Relaxed surfaces of GdIr2Si2 (P4/nmm)

Miller indices refer to the conventional cell with roughly a = 4.1 Å, c = 9.8 Å. A slab's termination, or an adsorbate's site, needn't be the most stable one. Unless it was free, the lattice is the bulk crystal's, which may come from another functional.

A (001) slab (4 Gd, 8 Ir and 8 Si atoms, net moment 0.5 μB), relaxed in r2SCAN+rVV10 with the first 10 atoms held:
20
Lattice="4.1143 0 0 0 4.1143 0 0 0 33.7727" pbc="T T F"
Gd 1.029 1.029 12.507
Si 3.086 3.086 13.725
Ir 3.086 1.029 15.001
Ir 1.029 3.086 15.001
Si 1.029 1.029 16.277
Gd 3.086 3.086 17.495
Ir 1.029 1.029 18.645
Si 3.086 1.029 19.904
Si 1.029 3.086 19.904
Ir 3.086 3.086 21.163
Gd 3.086 3.086 7.885
Ir 1.029 1.029 8.813
Si 3.086 1.029 10.087
Si 1.029 3.086 10.087
Ir 3.086 3.086 11.329
Gd 1.029 1.029 22.353
Si 3.086 3.086 23.56
Ir 3.086 1.029 24.793
Ir 1.029 3.086 24.793
Si 1.029 1.029 25.953

A (001) slab (8 Gd, 16 Ir and 16 Si atoms, net moment 0.3 μB), relaxed in r2SCAN+rVV10 with the first 22 atoms held:
40
Lattice="5.8184 0 0 0 5.8184 0 0 0 34.9907" pbc="T T F"
Gd 1.455 0 12.507
Gd 4.364 2.909 12.507
Si 4.364 0 13.725
Si 1.455 2.909 13.725
Ir 0 1.455 15.001
Ir 2.909 1.455 15.001
Ir 0 4.364 15.001
Ir 2.909 4.364 15.001
Si 1.455 0 16.277
Si 4.364 2.909 16.277
Gd 4.364 0 17.495
Gd 1.455 2.909 17.495
Ir 1.455 0 18.645
Ir 4.364 2.909 18.645
Si 0 1.455 19.904
Si 2.909 1.455 19.904
Si 0 4.364 19.904
Si 2.909 4.364 19.904
Ir 4.364 0 21.163
Ir 1.455 2.909 21.163
Gd 1.455 0 22.313
Gd 4.364 2.909 22.313
Gd 4.364 0 7.949
Ir 1.455 0 8.858
Ir 4.364 2.909 8.858
Si 0.061 1.515 10.034
Si 2.848 1.515 10.034
Si 0.061 4.303 10.034
Si 2.848 4.303 10.034
Ir 4.364 0 11.268
Ir 1.455 2.909 11.387
Si 4.364 0 23.497
Si 1.455 2.909 23.559
Ir 2.927 1.437 24.83
Ir 5.8 1.437 24.83
Ir 2.927 4.382 24.83
Ir 5.8 4.382 24.83
Si 1.455 0 26.079
Si 4.364 2.909 26.079
Gd 1.455 2.909 26.912

A (112) slab (10 Gd, 20 Ir and 20 Si atoms), relaxed in r2SCAN+rVV10:
50
Lattice="5.8184 0 0 0 11.4017 0 0 0 26.6048" pbc="T T F"
Si 0 10.271 7.73
Ir 0 4.833 7.773
Si 1.329 2.962 8.229
Si 4.49 2.962 8.229
Gd 2.909 11.292 8.301
Gd 2.909 5.844 8.361
Ir 1.454 8.612 8.49
Ir 4.364 8.612 8.49
Ir 0 1.055 8.643
Si 0 6.821 8.981
Ir 2.909 3.23 9.971
Si 2.909 8.895 10.314
Si 1.409 1.385 10.59
Si 4.409 1.385 10.59
Gd 0 4.208 10.723
Gd 0 9.928 10.813
Ir 1.46 7.008 10.902
Ir 4.359 7.008 10.902
Si 2.909 5.146 11.417
Ir 2.909 11.02 11.386
Ir 0 1.564 12.546
Si 0 7.346 12.803
Gd 2.909 2.536 13.154
Ir 1.447 5.463 13.302
Ir 4.371 5.463 13.302
Si 1.426 11.164 13.302
Si 4.393 11.164 13.302
Gd 2.909 8.391 13.45
Si 0 3.581 13.802
Ir 0 9.363 14.058
Si 2.909 5.781 15.188
Ir 2.909 11.308 15.219
Ir 1.46 3.919 15.703
Ir 4.359 3.919 15.703
Gd 0 0.999 15.792
Gd 0 6.719 15.882
Si 1.409 9.542 16.015
Si 4.409 9.542 16.015
Si 2.909 2.032 16.291
Ir 2.909 7.697 16.633
Si 0 4.107 17.624
Ir 0 9.873 17.962
Ir 1.454 2.315 18.115
Ir 4.365 2.315 18.115
Gd 2.909 5.083 18.244
Gd 2.909 11.036 18.303
Si 1.329 7.966 18.375
Si 4.49 7.966 18.375
Ir 0 6.095 18.831
Si 0 0.656 18.875

A (103) slab (10 Gd, 20 Ir and 20 Si atoms), relaxed in r2SCAN+rVV10:
50
Lattice="4.1143 0 0 0 15.7635 0 0 0 26.8963" pbc="T T F"
Si 3.086 2.338 7.79
Ir 3.086 15.715 7.915
Ir 1.029 10.123 8.023
Si 1.029 7.743 8.083
Gd 3.086 5.363 8.384
Gd 1.029 13.29 8.426
Ir 1.029 3.123 8.599
Si 3.086 10.943 8.692
Si 1.029 0.676 8.839
Ir 3.086 8.448 9.041
Si 3.086 14.918 10.131
Ir 1.029 6.869 10.33
Si 1.029 4.48 10.536
Ir 3.086 12.525 10.508
Gd 3.086 2.164 10.894
Gd 1.029 10.123 10.924
Ir 1.029 15.64 11.131
Si 3.086 7.689 11.3
Ir 3.086 5.265 11.543
Si 1.029 13.247 11.538
Ir 1.029 3.673 12.809
Si 3.086 11.579 12.776
Si 1.029 1.274 13.072
Ir 3.086 9.183 13.134
Gd 3.086 14.684 13.37
Gd 1.029 6.835 13.526
Si 3.086 4.482 13.825
Ir 1.029 12.337 13.762
Ir 3.086 2.082 14.088
Si 1.029 9.94 14.12
Ir 1.029 0.491 15.353
Si 3.086 8.273 15.358
Si 1.029 13.83 15.596
Ir 3.086 5.879 15.765
Gd 1.029 3.592 16.003
Gd 3.086 11.396 15.972
Si 3.086 1.276 16.36
Ir 1.029 8.994 16.388
Ir 3.086 14.65 16.566
Si 1.029 6.601 16.765
Ir 1.029 13.07 17.855
Si 3.086 5.08 18.058
Si 1.029 10.576 18.204
Ir 3.086 2.632 18.298
Gd 1.029 0.392 18.513
Gd 3.086 8.229 18.469
Si 3.086 13.776 18.813
Ir 3.086 11.396 18.873
Ir 1.029 5.804 18.981
Si 1.029 3.417 19.107

A (101) slab (6 Gd, 12 Ir and 12 Si atoms), relaxed in r2SCAN+rVV10:
30
Lattice="4.1143 0 0 0 10.6335 0 0 0 26.7945" pbc="T T F"
Gd 3.086 5.906 7.977
Si 3.086 2.722 8.636
Ir 1.029 7.86 8.915
Ir 1.029 3.842 9.001
Si 3.086 8.994 9.015
Ir 3.086 0.641 9.862
Si 1.029 5.886 10.188
Si 1.029 1.785 10.429
Ir 3.086 7.035 10.665
Gd 3.086 3.939 11.484
Gd 1.029 9.383 11.513
Si 3.086 0.901 12.289
Ir 1.029 6.278 12.512
Ir 1.029 2.011 12.863
Si 3.086 7.489 13.019
Si 1.029 4.227 13.776
Ir 3.086 9.705 13.932
Ir 3.086 5.438 14.283
Si 1.029 0.182 14.506
Gd 3.086 2.334 15.282
Gd 1.029 7.778 15.311
Ir 1.029 4.681 16.13
Si 3.086 9.931 16.366
Si 3.086 5.83 16.607
Ir 1.029 0.441 16.934
Si 1.029 2.722 17.78
Ir 3.086 7.874 17.794
Ir 3.086 3.856 17.88
Si 1.029 8.994 18.159
Gd 1.029 5.81 18.818

A (100) slab (6 Gd, 12 Ir and 12 Si atoms), relaxed in r2SCAN+rVV10:
30
Lattice="4.1143 0 0 0 9.8053 0 0 0 25.6657" pbc="T T F"
Ir 1.029 3.543 7.56
Si 3.086 4.755 7.581
Si 1.029 1.131 7.67
Gd 1.029 7.5 7.83
Ir 3.086 0.025 7.924
Si 1.029 4.821 9.585
Ir 3.086 6.128 9.58
Gd 3.086 2.481 9.718
Si 3.086 8.511 9.863
Ir 1.029 9.765 9.857
Ir 1.029 3.713 11.741
Si 3.086 4.955 11.744
Ir 3.086 0.025 11.839
Si 1.029 1.326 11.841
Gd 1.029 7.222 11.823
Gd 3.086 2.583 13.843
Si 3.086 8.479 13.825
Ir 1.029 9.78 13.827
Si 1.029 4.85 13.922
Ir 3.086 6.093 13.925
Ir 3.086 0.04 15.809
Si 1.029 1.295 15.803
Gd 1.029 7.325 15.949
Ir 1.029 3.677 16.085
Si 3.086 4.984 16.082
Ir 1.029 9.781 17.742
Gd 3.086 2.305 17.836
Si 3.086 8.676 17.997
Si 1.029 5.052 18.083
Ir 3.086 6.264 18.106

A (102) slab (8 Gd, 16 Ir and 16 Si atoms, net moment 0.2 μB), relaxed in r2SCAN+rVV10 with the first 13 atoms held:
40
Lattice="4.1143 0 0 0 12.8005 0 0 0 27.9863" pbc="T T F"
Si 3.086 0.45 12.417
Gd 3.086 3.617 12.39
Ir 3.086 6.85 12.417
Ir 1.029 1.414 13.226
Ir 3.086 10.964 13.184
Ir 1.029 5.527 13.993
Gd 1.029 8.76 14.021
Si 1.029 11.928 13.993
Si 1.029 3.228 14.749
Si 3.086 6.505 14.813
Gd 3.086 0.972 15.541
Ir 3.086 4.205 15.569
Si 3.086 10.605 15.569
Gd 1.029 1.231 8
Ir 1.029 10.936 8.018
Si 1.029 8.593 8.523
Si 3.086 11.84 8.534
Si 3.086 3.255 9.148
Gd 3.086 6.296 9.336
Ir 3.086 9.46 9.324
Ir 1.029 4.148 9.903
Ir 3.086 0.964 10.019
Si 1.029 1.899 10.898
Ir 1.029 8.143 10.891
Gd 1.029 11.481 10.862
Si 1.029 5.832 11.601
Si 3.086 9.149 11.679
Ir 3.086 8.304 16.405
Ir 1.029 11.479 16.429
Ir 1.029 2.937 17.121
Gd 1.029 6.079 17.118
Si 1.029 9.2 17.244
Si 1.029 0.569 17.911
Si 3.086 3.822 17.968
Ir 3.086 1.494 18.443
Gd 3.086 11.141 18.609
Si 3.086 7.969 18.779
Ir 3.086 5.691 19.453
Ir 1.029 8.848 19.576
Si 1.029 6.54 20.157

A (104) slab (10 Gd, 20 Ir and 20 Si atoms, net moment 0.2 μB), relaxed in r2SCAN+rVV10 with the first 15 atoms held:
50
Lattice="4.1143 0 0 0 19.1567 0 0 0 25.9811" pbc="T T F"
Ir 3.086 4.135 11.93
Ir 3.086 11.302 11.902
Si 3.086 13.714 11.93
Si 3.086 6.556 11.973
Gd 1.029 8.946 11.967
Gd 3.086 16.714 12.946
Si 1.029 19.104 12.94
Ir 1.029 2.368 12.983
Si 1.029 11.946 12.983
Ir 1.029 14.358 13.011
Ir 3.086 0.601 14.036
Ir 3.086 7.768 14.008
Si 3.086 10.179 14.036
Si 3.086 3.021 14.079
Gd 1.029 5.412 14.073
Ir 3.086 18.475 7.731
Si 3.086 1.716 7.816
Gd 1.029 16.181 7.958
Ir 1.029 2.392 8.716
Si 1.029 19.117 8.739
Gd 3.086 4.61 8.793
Si 1.029 7.006 8.785
Ir 1.029 9.37 9.049
Ir 3.086 7.575 9.826
Ir 3.086 14.907 9.793
Si 3.086 17.33 9.795
Si 3.086 10.074 9.852
Gd 1.029 12.453 9.953
Si 1.029 3.452 10.824
Gd 3.086 1.104 10.891
Ir 1.029 5.855 10.907
Si 1.029 15.473 10.89
Ir 1.029 17.9 10.854
Si 1.029 15.606 15.037
Si 1.029 8.323 15.131
Ir 1.029 10.747 15.125
Gd 3.086 13.169 15.072
Ir 1.029 18.031 15.092
Gd 1.029 1.895 16.117
Ir 3.086 16.271 16.105
Ir 3.086 4.134 16.184
Si 3.086 6.619 16.168
Si 3.086 18.633 16.156
Si 1.029 4.791 17.099
Gd 3.086 9.676 17.071
Si 1.029 12.05 17.14
Ir 1.029 14.505 17.141
Ir 1.029 7.174 17.191
Ir 3.086 12.707 17.995
Si 3.086 15.062 18.124

A (113) slab (10 Gd, 20 Ir and 20 Si atoms, net moment 0.2 μB), relaxed in r2SCAN+rVV10 with the first 19 atoms held:
50
Lattice="5.8184 0 0 2.9092 13.127 0 0 0 25.9119" pbc="T T F"
Si 5.818 9.245 11.226
Ir 4.364 7.324 11.465
Ir 7.273 7.324 11.465
Si 5.818 5.404 11.703
Gd 2.909 10.154 12.036
Ir 2.909 1.701 12.301
Si 4.364 12.921 12.551
Si 7.273 12.921 12.551
Ir 5.818 11.013 12.801
Gd 5.818 2.56 13.066
Si 2.909 7.31 13.399
Ir 1.455 5.39 13.638
Ir 4.364 5.39 13.638
Si 2.909 3.47 13.876
Gd 5.818 8.22 14.209
Ir 2.909 12.894 14.474
Si 4.364 10.986 14.724
Si 7.273 10.986 14.724
Ir 2.909 9.079 14.974
Gd 5.818 1.25 7.891
Si 1.155 3.988 8.021
Si 4.663 3.988 8.021
Ir 2.909 5.474 8.19
Ir 2.909 2.441 8.429
Gd 5.818 6.748 8.773
Si 2.909 11.193 9.124
Ir 4.348 9.365 9.42
Ir 7.288 9.365 9.42
Si 2.909 7.451 9.478
Gd 5.818 12.097 9.872
Ir 5.818 3.626 10.191
Si 1.575 1.788 10.336
Si 4.243 1.788 10.336
Ir 2.909 13.078 10.546
Gd 2.909 4.594 10.843
Gd 2.909 0.584 15.248
Si 5.818 5.414 15.62
Ir 1.455 3.509 15.812
Ir 4.363 3.509 15.812
Si 5.818 1.571 15.967
Gd 2.909 6.191 16.459
Ir 5.818 7.493 16.789
Ir 5.818 10.649 16.751
Si 4.088 9.034 17.131
Si 7.549 9.034 17.131
Gd 2.909 11.867 17.339
Si 2.909 3.229 17.669
Ir 1.461 1.361 17.76
Ir 4.357 1.361 17.76
Si 5.818 12.671 18.024

A (201) slab (12 Gd, 24 Ir and 24 Si atoms), relaxed in r2SCAN+rVV10:
60
Lattice="4.1143 0 0 0 20.0376 0 0 0 27.4598" pbc="T T F"
Si 3.086 4.788 7.798
Ir 1.029 5.977 7.959
Si 1.029 8.342 8.417
Gd 3.086 17.328 8.39
Si 3.086 0.518 8.821
Ir 3.086 9.307 8.911
Ir 1.029 19.426 8.944
Ir 3.086 2.933 9.282
Gd 1.029 11.594 9.257
Si 3.086 14.316 9.527
Si 1.029 4.214 9.604
Ir 1.029 15.474 9.735
Gd 3.086 6.572 10.239
Si 1.029 17.719 10.561
Ir 1.029 8.988 10.829
Ir 3.086 18.945 10.821
Si 3.086 10.224 11.07
Gd 1.029 1.396 11.217
Ir 3.086 12.617 11.258
Si 3.086 3.69 11.588
Si 1.029 13.832 11.631
Ir 1.029 4.908 11.917
Gd 3.086 16.074 12.18
Si 1.029 7.241 12.495
Ir 3.086 8.521 12.749
Ir 1.029 18.576 12.768
Si 3.086 19.856 13.043
Gd 1.029 11.057 13.251
Ir 3.086 2.156 13.494
Si 3.086 13.293 13.636
Si 1.029 3.366 13.825
Ir 1.029 14.503 13.966
Gd 3.086 5.603 14.209
Si 1.029 16.841 14.417
Ir 1.029 8.139 14.711
Ir 3.086 18.121 14.692
Si 3.086 9.419 14.965
Gd 1.029 0.585 15.28
Ir 3.086 11.752 15.543
Si 3.086 2.828 15.829
Si 1.029 12.97 15.872
Ir 1.029 4.042 16.203
Gd 3.086 15.263 16.243
Si 1.029 6.436 16.391
Ir 3.086 7.671 16.631
Ir 1.029 17.752 16.639
Si 3.086 18.978 16.899
Gd 1.029 10.088 17.221
Ir 3.086 1.185 17.725
Si 1.029 2.343 17.933
Si 3.086 12.446 17.856
Gd 3.086 5.065 18.204
Ir 1.029 13.727 18.178
Ir 1.029 7.353 18.55
Ir 3.086 17.271 18.516
Si 1.029 16.141 18.64
Si 3.086 8.317 19.044
Gd 1.029 19.37 19.071
Ir 3.086 10.683 19.501
Si 1.029 11.872 19.662

A (111) slab (8 Gd, 16 Ir and 16 Si atoms), relaxed in r2SCAN+rVV10:
40
Lattice="5.8184 0 0 2.9092 10.2278 0 0 0 26.5362" pbc="T T F"
Si 4.346 3.849 7.843
Si 0.01 0.03 8.156
Gd 2.91 1.09 8.499
Ir 5.905 2.348 8.591
Ir 4.361 8.74 9.229
Ir 7.286 8.762 9.232
Ir 2.827 4.76 9.299
Gd 5.811 5.93 9.722
Si 2.9 7.025 10.049
Si 1.45 3.145 10.349
Si 4.369 3.146 10.351
Si 5.818 9.434 10.935
Gd 5.822 0.39 11.163
Ir 2.928 1.548 11.498
Ir 4.349 7.729 11.891
Ir 7.281 7.737 11.895
Ir 5.801 3.854 12.149
Gd 2.905 4.923 12.491
Si 5.815 6.113 12.892
Si 1.394 2.224 13.247
Si 4.425 2.211 13.289
Si 2.913 8.549 13.644
Gd 5.823 9.74 14.045
Ir 5.836 0.581 14.387
Ir 4.378 6.933 14.645
Ir 7.265 6.926 14.641
Ir 2.89 2.887 15.038
Gd 5.815 4.045 15.372
Si 2.909 5.228 15.601
Si 1.45 1.289 16.185
Si 4.369 1.29 16.187
Si 5.828 7.638 16.487
Gd 2.917 8.733 16.814
Ir 5.9 9.903 17.237
Ir 4.367 5.922 17.307
Ir 7.26 5.901 17.303
Ir 5.732 2.087 17.945
Gd 2.909 3.345 18.036
Si 5.809 4.404 18.379
Si 1.473 0.586 18.693
